Relaxed surfaces of MnIn4 (Im-3m)

Miller indices refer to the conventional cell with roughly a = 6.2 Å. A slab's termination, or an adsorbate's site, needn't be the most stable one. Unless it was free, the lattice is the bulk crystal's, which may come from another functional.

A (110) slab (24 In and 6 Mn atoms, net moment 1.6 μB), relaxed in r2SCAN:
30
Lattice="6.235 0 0 0 8.8176 0 0 0 27.5664" pbc="T T F"
In 1.482 4.409 7.06
In 4.753 4.409 7.06
In 1.575 2.183 9.247
In 4.66 2.183 9.247
In 1.575 6.635 9.247
In 4.66 6.635 9.247
Mn 3.117 4.409 9.305
Mn 0 0 9.362
In 1.55 4.409 11.52
In 4.685 4.409 11.52
In 1.566 0 11.576
In 4.669 0 11.576
Mn 3.117 0 13.783
In 1.57 2.211 13.783
In 4.665 2.211 13.783
Mn 0 4.409 13.783
In 1.57 6.606 13.783
In 4.665 6.606 13.783
In 1.566 0 15.99
In 4.669 0 15.99
In 1.55 4.409 16.046
In 4.685 4.409 16.046
Mn 0 0 18.204
In 1.575 2.183 18.32
In 4.66 2.183 18.32
Mn 3.117 4.409 18.261
In 1.575 6.635 18.32
In 4.66 6.635 18.32
In 1.482 4.409 20.506
In 4.753 4.409 20.506

A (110) slab (24 In and 6 Mn atoms), relaxed in r2SCAN with the first 10 atoms held:
30
Lattice="6.235 0 0 0 8.8176 0 0 0 25.362" pbc="T T F"
In 1.559 0 11.579
In 4.676 0 11.579
In 1.559 4.409 11.579
In 4.676 4.409 11.579
Mn 0 0 13.783
In 1.559 2.204 13.783
In 4.676 2.204 13.783
Mn 3.117 4.409 13.783
In 1.559 6.613 13.783
In 4.676 6.613 13.783
In 1.497 0 7.077
In 4.738 0 7.077
In 1.621 4.409 7.077
In 4.614 4.409 7.077
Mn 3.117 0 9.35
In 1.559 2.204 9.329
In 4.676 2.204 9.329
Mn 0 4.409 9.35
In 1.559 6.613 9.329
In 4.676 6.613 9.329
In 1.539 0 16.019
In 4.696 0 16.019
In 1.579 4.409 16.019
In 4.656 4.409 16.019
Mn 3.117 0 18.223
Mn 0 4.409 18.223
In 1.559 2.204 18.321
In 4.676 2.204 18.321
In 1.559 6.613 18.321
In 4.676 6.613 18.321

A (100) slab (32 In and 8 Mn atoms, net moment 4.3 μB), relaxed in r2SCAN:
40
Lattice="8.8176 0 0 0 8.8176 0 0 0 26.81" pbc="T T F"
Mn 0 0 7.317
In 2.353 0 8.573
In 6.464 0 8.573
In 0 2.353 8.573
In 0 6.464 8.573
In 4.409 2.342 8.826
In 2.342 4.409 8.826
In 6.476 4.409 8.826
In 4.409 6.476 8.826
Mn 4.409 0 10.297
Mn 0 4.409 10.297
In 2.169 0 11.738
In 6.649 0 11.738
In 0 2.169 11.738
In 0 6.649 11.738
In 4.409 2.171 11.917
In 2.171 4.409 11.917
In 6.646 4.409 11.917
In 4.409 6.646 11.917
Mn 0 0 13.362
Mn 4.409 4.409 13.448
In 2.237 0 14.893
In 6.58 0 14.893
In 0 2.237 14.893
In 0 6.58 14.893
In 4.409 2.24 15.072
In 2.24 4.409 15.072
In 6.578 4.409 15.072
In 4.409 6.578 15.072
Mn 4.409 0 16.513
Mn 0 4.409 16.513
In 2.067 0 17.984
In 6.75 0 17.984
In 0 2.067 17.984
In 0 6.75 17.984
In 4.409 2.055 18.237
In 2.055 4.409 18.237
In 6.762 4.409 18.237
In 4.409 6.762 18.237
Mn 4.409 4.409 19.493

A (310) slab (48 In and 12 Mn atoms), relaxed in r2SCAN:
60
Lattice="6.235 0 0 0 19.7168 0 0 0 26.1701" pbc="T T F"
Mn 3.121 17.959 7.273
In 6.127 4.422 7.668
In 1.539 0.274 7.919
In 4.73 0.261 7.879
In 1.596 9.56 8.238
In 4.626 9.554 8.236
In 6.224 12.088 8.169
In 1.48 6.81 9.038
In 4.656 6.783 8.955
Mn 3.117 11.823 9.043
Mn 6.228 2.078 9.138
In 1.509 16.901 9.117
In 4.745 16.913 9.113
In 1.605 13.927 9.997
In 4.62 13.938 9.996
In 1.61 3.897 10.198
In 4.608 3.853 10.283
In 1.556 0.936 11.043
In 4.662 0.886 11.006
Mn 3.115 5.923 11.11
In 1.558 10.883 11.124
In 4.674 10.876 11.121
Mn 0.002 15.792 11.119
In 1.559 7.912 12.038
In 4.703 7.901 12.014
In 1.571 17.722 12.116
In 4.669 17.718 12.122
Mn 3.119 0.005 13.055
In 1.565 4.922 13.092
In 4.683 4.928 13.087
Mn 0.002 9.845 13.123
In 1.557 14.787 13.092
In 4.675 14.781 13.086
In 4.665 1.949 14.146
In 4.679 11.844 14.053
In 1.542 11.852 14.059
In 1.575 1.938 14.165
Mn 0.006 3.928 15.07
In 1.574 8.929 15.134
Mn 3.118 13.776 15.057
In 1.567 18.678 15.056
In 4.686 18.692 15.052
In 4.704 8.955 15.176
In 4.729 5.985 15.897
In 1.492 5.968 15.979
In 1.509 15.628 16.192
In 4.729 15.64 16.171
Mn 3.125 7.773 17.04
In 1.634 12.64 17.065
In 4.633 12.676 17.059
Mn 0.004 17.744 17.134
In 1.612 3.054 17.173
In 4.672 3.059 17.198
In 1.521 0.294 17.938
In 4.726 0.293 17.939
In 3.124 17.48 18.008
In 1.54 9.531 18.268
In 4.584 9.629 18.296
In 3.194 5.429 18.512
Mn 0.003 11.606 18.904
